Orthorhombic SrAl4Ga2 from first principles

This crystal was built from SrGa6 (P4/mmm; itself a constructed crystal) by replacing 66.7% of the Ga by Al in an ordered pattern.

We optimised the atoms and lattice with plane-wave r2SCAN in VASP, keeping the symmetry. We then ran the hybrid HSE06 (VASP) on the result. For comparison we relaxed it with the machine-learned potential MACE-MPA-0.

Computing times, on virtual CPUs of a shared Intel Xeon server
Method | k-points | One run
r2SCAN (VASP) | 8×8×5 | not given
r2SCAN (GPAW) | 8×8×5 | 2.4 min on 4 CPUs
rSCAN (VASP) | 8×8×5 | not given
r2SCAN-L (VASP) | 8×8×5 | not given
HSE06 (VASP) | 8×8×4 | not given
MACE-MPA-0 | n/a | under 1 s on 1 CPU
One run is the wall time to compute the 7-atom cell from scratch, at fixed geometry with those k-points, plus any analysis of its bands, orbitals and charges, which differs between methods. HSE06 (VASP) takes its exact exchange from every second k-point along each axis.

A machine-learned potential finds that this structure, once disturbed, distorts and gains at least 11 meV per atom. HSE06 tends to make a metal's bands too wide and its moments too large, so a GGA is often nearer to measurement. The density of states is a broadened average over interpolated bands, and can be 20% or more from the value at the Fermi level itself.

Property | Method and value
Formation energy (eV/atom) | r2SCAN gives −0.175, MACE-MPA-0 gives −0.146
Volume per atom (Å³) | r2SCAN gives 21.27, MACE-MPA-0 gives 21.47
Density of states within 0.4 eV of E_F (states/eV per atom) | r2SCAN gives 0.28, HSE06 gives 0.23

It has no band gap in r2SCAN. It has none in HSE06 either.

At 0 K, MACE-MPA-0 finds it unstable, with imaginary vibration at the zone centre (down to 33i cm⁻¹).

The crystal is orthorhombic (Pmm2). Its primitive cell in JSON:
{"lattice_angstrom": [[4.3392, 0.0, 0.0], [0.0, 4.2861, 0.0], [0.0, 0.0, 8.0067]], "species": ["Ga", "Ga", "Al", "Al", "Al", "Al", "Sr"], "fractional": [[0.5, 0.5, 0.1602], [0.5, 0.0, 0.6609], [0.5, 0.5, 0.8401], [0.0, 0.5, 0.3365], [0.0, 0.5, 0.6539], [0.5, 0.0, 0.3472], [0.0, 0.0, 0.0012]]}